Relaxed structures from a DFT study of these cases:
- bulk polar (Pca21) Hf0.5Zr0.5O2; ordered alloy, stress-free
- bulk bcc Mo; stress-free
- a shorted capacitor of polar (Pca21) Hf0.5Zr0.5O2 (001) between Mo(110) electrodes; 8 cation planes thick, ordered alloy, bcc Mo strained to fit the film, abrupt single-domain model

They can include metastable forms, forms that only their symmetry keeps from distorting, and reference structures, such as a clean host or a free molecule. Many lattices were held, and may come from another functional. Learned potentials proposed many of the starting structures, and made any amorphous part.

A periodic stack of film and electrode (24 Hf, 55 Mo, 95 O and 24 Zr atoms), relaxed in r2SCAN+rVV10 with its third lattice vector free:
198
Lattice="5.2453 0 0 0.0046 15.1053 0 1.4209 2.8783 31.6367" pbc="T T T"
O 1.079 1.366 0.512
O 3.478 5.997 0.545
O 3.502 11.012 0.646
O 1.448 3.794 0.833
O 3.815 1.076 0.899
O 0.911 11.501 0.852
O 4.064 3.674 1.228
O 4.052 8.567 1.178
O 1.408 8.947 1.169
O 4.087 13.606 1.161
O 1.462 14.028 1.182
O 1.017 6.326 1.325
Hf 0.198 2.33 2.106
Zr 2.58 4.945 2.217
Zr 2.741 10.14 2.357
Hf 0.22 12.713 2.452
Zr 2.851 15.016 2.453
Hf 5.331 7.705 2.557
O 1.924 1.61 3.106
O 3.882 6.296 3.197
O 4.555 11.077 3.212
O 4.545 1.01 3.309
O 1.933 11.731 3.286
O 0.89 3.922 3.36
O 3.501 3.842 3.709
O 3.811 8.802 3.718
O 1.231 9.049 3.665
O 3.87 13.713 3.736
O 1.216 14.095 3.746
O 1.03 6.527 4.221
Hf 4.917 4.94 4.707
Zr 2.359 2.641 4.932
Zr 2.599 7.706 4.921
Hf 5.113 10.085 4.962
Zr 2.458 12.765 5.044
Hf 5.063 15.082 5.028
O 3.262 0.956 5.673
O 0.643 1.708 5.706
O 3.332 11.023 5.701
O 3.541 6.138 5.796
O 0.736 11.677 5.821
O 1.296 4.214 6.068
O 3.944 3.637 6.18
O 4.12 8.716 6.249
O 1.412 8.834 6.225
O 4.015 13.711 6.277
O 1.36 14.115 6.282
Hf 5.36 2.741 7.477
Zr 2.779 5.043 7.481
Zr 2.751 10.111 7.496
Zr 2.764 15.155 7.546
Hf 5.397 12.784 7.575
Hf 5.328 7.822 7.669
O 1.899 1.783 8.146
O 1.848 6.771 8.089
O 4.539 1.029 8.192
O 4.5 6.077 8.242
O 1.908 11.799 8.247
O 4.503 11.084 8.256
O 3.829 3.696 8.746
O 1.176 4.111 8.716
O 3.79 8.74 8.791
O 1.163 9.161 8.793
O 3.841 13.765 8.798
O 1.193 14.17 8.802
Zr 2.397 2.721 10.04
Hf 5.026 5.045 10.037
Zr 2.397 7.726 10.071
Hf 5.023 10.126 10.092
Zr 2.434 12.813 10.091
Hf 5.037 15.141 10.067
O 3.237 0.972 10.649
O 0.619 1.77 10.68
O 3.241 6.007 10.67
O 0.599 6.81 10.652
O 3.283 11.083 10.768
O 0.653 11.806 10.776
O 3.96 3.677 11.29
O 1.317 4.124 11.281
O 3.966 8.721 11.312
O 1.328 9.137 11.313
O 3.986 13.759 11.333
O 1.34 14.179 11.317
Hf 5.377 2.744 12.57
Zr 2.754 5.058 12.586
Hf 5.368 7.767 12.574
Zr 2.745 10.091 12.599
Hf 5.39 12.815 12.603
Zr 2.757 15.176 12.595
O 1.938 1.835 13.121
O 1.921 6.849 13.116
O 4.584 16.073 13.134
O 4.552 6.021 13.153
O 4.507 11.113 13.34
O 1.908 11.825 13.271
O 3.846 3.665 13.828
O 1.196 4.14 13.829
O 3.833 8.729 13.849
O 1.212 14.185 13.822
O 1.187 9.155 13.859
O 3.869 13.757 13.866
Zr 2.367 2.768 15.113
Hf 4.993 5.067 15.088
Zr 2.366 7.696 15.086
Hf 5.009 10.058 15.13
Zr 2.477 12.789 15.105
Hf 5.032 15.164 15.071
O 5.818 1.823 15.543
O 3.164 5.937 15.54
O 3.209 16.064 15.515
O 5.801 6.828 15.647
O 0.755 11.737 15.807
O 3.432 11.178 15.981
O 1.339 14.167 16.278
O 3.904 3.663 16.386
O 1.197 4.188 16.395
O 3.871 8.703 16.37
O 1.268 9.098 16.439
O 3.959 13.795 16.476
Hf 5.492 12.839 17.505
Zr 2.728 15.304 17.541
Hf 5.351 2.756 17.576
Hf 5.29 7.806 17.639
Zr 2.744 4.926 17.669
Zr 2.702 9.989 17.663
O 2.032 2.091 17.814
O 4.634 16.021 17.919
O 4.129 6.27 18.041
O 1.791 11.668 18.349
O 1.483 6.488 18.384
O 1.221 14.219 18.712
Mo 2.052 2.443 19.978
Mo 5.985 10.507 20.011
Mo 1.459 5.1 20.137
Mo 1.344 7.842 20.109
Mo 3.721 9.185 20.141
Mo 3.086 11.985 20.128
Mo 4.784 16.119 20.059
Mo 4.377 3.724 20.158
Mo 4.044 6.467 20.163
Mo 5.32 13.324 20.33
Mo 2.493 14.725 20.326
Mo 5.886 3.032 22.251
Mo 3.003 4.413 22.284
Mo 5.425 5.798 22.281
Mo 2.569 7.158 22.29
Mo 4.988 8.527 22.285
Mo 2.11 9.917 22.258
Mo 4.505 11.252 22.285
Mo 1.615 12.6 22.307
Mo 3.98 14.027 22.337
Mo 1.093 15.444 22.299
Mo 3.482 16.801 22.27
Mo 2.068 2.375 24.453
Mo 4.448 3.736 24.469
Mo 1.589 5.081 24.468
Mo 3.996 6.465 24.47
Mo 1.157 7.853 24.458
Mo 3.527 9.212 24.473
Mo 5.906 10.571 24.473
Mo 3.049 11.947 24.472
Mo 5.424 13.327 24.482
Mo 2.532 14.706 24.481
Mo 4.917 16.104 24.461
Mo 2.541 7.121 26.626
Mo 3.965 13.991 26.64
Mo 6.389 15.389 26.629
Mo 3.517 16.751 26.621
Mo 5.877 3.05 26.669
Mo 3.028 4.429 26.675
Mo 5.426 5.76 26.687
Mo 4.926 8.505 26.652
Mo 2.087 9.929 26.675
Mo 4.458 11.293 26.669
Mo 1.579 12.622 26.714
Mo 2.184 17.474 28.646
Mo 3.603 9.22 28.667
Mo 4.909 15.971 28.675
Mo 3.897 6.403 28.829
Mo 6.427 7.864 28.752
Mo 5.371 13.405 28.765
Mo 4.519 3.634 28.902
Mo 1.442 4.973 28.94
Mo 5.901 10.466 28.911
Mo 3.012 12.041 28.896
Mo 2.473 14.668 28.883
O 2.841 7.946 30.141
O 5.666 6.545 30.273
O 4.872 12.019 30.297
O 2.181 16.215 30.394
O 4.762 17.179 30.449
O 2.058 11.044 30.566
Hf 6.561 17.78 31.438
Zr 4.166 5.327 31.467
Zr 3.933 10.529 31.491
Zr 3.907 15.532 31.517
Hf 6.594 7.894 31.629
Hf 6.573 12.821 31.572
